Relaxed crystal structures

K2Mg2Si2O7 (P-31m), relaxed in r2SCAN+rVV10:
{"group": "P-31m", "cell": {"a": 5.061, "c": 6.575}, "sites": [["K", "2c", "1/3", "2/3", 0], ["Mg", "2d", "1/3", "2/3", 0.5], ["Si", "2e", 0, 0, 0.2576], ["O", "1a", 0, 0, 0], ["O", "6k", 0.3116, 0, 0.319]]}

KAlSiO4 (P63), relaxed in r2SCAN+rVV10:
{"group": "P6_3", "cell": {"a": 5.116, "c": 8.76}, "sites": [["K", "2a", 0, 0, 0.25], ["Al", "2b", "1/3", "2/3", 0.0575], ["Si", "2b", "1/3", "2/3", 0.4398], ["O", "6c", 0.6287, 0.015, 0.9979], ["O", "2b", "1/3", "2/3", 0.2553]]}

SiB2O5 (C2), relaxed in r2SCAN+rVV10:
{"group": "C2", "cell": {"a": 5.598, "b": 7.343, "c": 5.747, "beta": 111.46}, "sites": [["Si", "2a", 0, 0, 0], ["B", "4c", 0.4215, 0.2151, 0.2703], ["O", "4c", 0.2491, 0.1301, 0.0668], ["O", "4c", 0.5228, 0.3786, 0.2421], ["O", "2b", 0, 0.6346, 0.5]]}

Si2B2O7 (P1), relaxed in r2SCAN+rVV10:
{"group": "P1", "cell": {"a": 4.935, "b": 4.706, "c": 5.91, "alpha": 83.59, "beta": 93.12, "gamma": 82.14}, "sites": [["Si", "1a", 0, 0, 0], ["Si", "1a", 0.535, 0.9788, 0.3], ["B", "1a", 0.3908, 0.4841, 0.5067], ["B", "1a", 1.0142, 0.5168, 0.7771], ["O", "1a", 0.3187, 0.9822, 0.0845], ["O", "1a", 0.8375, 0.8886, 0.2155], ["O", "1a", 0.5267, 0.2993, 0.3756], ["O", "1a", 0.4635, 0.7539, 0.5086], ["O", "1a", 0.8759, 0.3348, 0.9101], ["O", "1a", 0.9798, 0.8043, 0.7943], ["O", "1a", 0.1879, 0.3924, 0.6315]]}

Si3B2O9 (C2), relaxed in r2SCAN+rVV10:
{"group": "C2", "cell": {"a": 8.419, "b": 4.651, "c": 8.383, "beta": 101.62}, "sites": [["Si", "2a", 0, 0, 0], ["Si", "4c", 0.777, 0.8041, 0.2191], ["B", "4c", 0.8795, 0.3063, 0.3846], ["O", "4c", 0.8758, 0.798, 0.0723], ["O", "4c", 0.0932, 0.2031, 0.1464], ["O", "4c", 0.7715, 0.1277, 0.288], ["O", "4c", 0.8633, 0.5956, 0.3654], ["O", "2b", 0, 0.1878, 0.5]]}

Si5B2O13 (C2), relaxed in r2SCAN+rVV10:
{"group": "C2", "cell": {"a": 6.708, "b": 6.811, "c": 12.343, "beta": 102.66}, "sites": [["Si", "2a", 0, 0, 0], ["Si", "4c", 0.7349, 0.8194, 0.1395], ["Si", "4c", 0.6037, 0.129, 0.2809], ["B", "4c", 0.9585, 0.3304, 0.3983], ["O", "4c", 0.8233, 0.8639, 0.0303], ["O", "4c", 0.0872, 0.1313, 0.1091], ["O", "4c", 0.6087, 1.0054, 0.1697], ["O", "4c", 0.911, 0.7762, 0.2491], ["O", "4c", 0.809, 0.26, 0.3143], ["O", "4c", 0.5769, 0.9867, 0.3818], ["O", "2b", 0, 0.2422, 0.5]]}

Na2Si2O5 (Ccc2), relaxed in r2SCAN+rVV10:
{"group": "Ccc2", "cell": {"a": 6.384, "b": 15.52, "c": 4.919}, "sites": [["Na", "8d", 0.3362, 0.0666, 0.1], ["Si", "8d", 0.1479, 0.1563, 0.625], ["O", "4c", 0.25, 0.25, 0.5698], ["O", "8d", 0.3077, 0.08, 0.5718], ["O", "8d", 0.0673, 0.1512, -0.0575]]}

Si5B2O13 (P1), relaxed in r2SCAN+rVV10:
{"group": "P1", "cell": {"a": 4.822, "b": 4.757, "c": 11.666, "alpha": 94.34, "beta": 98.03, "gamma": 90.03}, "sites": [["Si", "1a", 0, 0, 0], ["Si", "1a", 0.5497, 0.1735, 0.145], ["Si", "1a", 0.0796, 0.4727, 0.8532], ["Si", "1a", 0.7075, 0.7009, 0.2947], ["Si", "1a", 0.5289, 0.5742, 0.7063], ["B", "1a", 0.2486, 0.7422, 0.4087], ["B", "1a", 0.3637, 0.0612, 0.5875], ["O", "1a", 0.6928, 0.0772, 0.0313], ["O", "1a", 0.0186, 0.6658, 0.9667], ["O", "1a", 0.2209, 0.0952, 0.1134], ["O", "1a", 0.0602, 0.1505, 0.8859], ["O", "1a", 0.5909, 0.5074, 0.1779], ["O", "1a", 0.387, 0.5407, 0.8222], ["O", "1a", 0.6862, 0.0224, 0.2586], ["O", "1a", 0.8599, 0.5223, 0.7387], ["O", "1a", 0.0306, 0.6199, 0.3348], ["O", "1a", 0.4913, 0.8948, 0.669], ["O", "1a", 0.5195, 0.6691, 0.3976], ["O", "1a", 0.3901, 0.3485, 0.6026], ["O", "1a", 0.1965, 0.948, 0.4906]]}

NaAlSiO4 (Pc), relaxed in r2SCAN+rVV10:
{"group": "Pn", "cell": {"a": 5.087, "b": 5.15, "c": 7.023, "beta": 90.19}, "sites": [["Na", "2a", 0.49, 0.2095, 0.125], ["Al", "2a", 0.0041, 0.802, 0.1266], ["Si", "2a", 0.5044, 0.6964, 0.8763], ["O", "2a", 0.3354, 0.7819, 0.0614], ["O", "2a", 0.814, 0.7325, 0.9258], ["O", "2a", 0.9337, 0.1228, 0.1936], ["O", "2a", 0.4423, 0.396, 0.8239]]}

Na2Si4O9 (P-1), relaxed in r2SCAN+rVV10:
{"group": "P-1", "cell": {"a": 4.886, "b": 4.837, "c": 10.352, "alpha": 84.38, "beta": 93.51, "gamma": 123.19}, "sites": [["Na", "2i", 0.727, 0.4531, 0.3993], ["Si", "2i", 0.1038, 0.1339, 0.1413], ["Si", "2i", 0.4137, 0.7762, 0.2472], ["O", "1a", 0, 0, 0], ["O", "2i", 0.2803, 0.6172, 0.3871], ["O", "2i", 0.8012, 0.9023, 0.2405], ["O", "2i", 0.4048, 1.107, 0.2021], ["O", "2i", 0.2191, 0.5177, 0.1338]]}
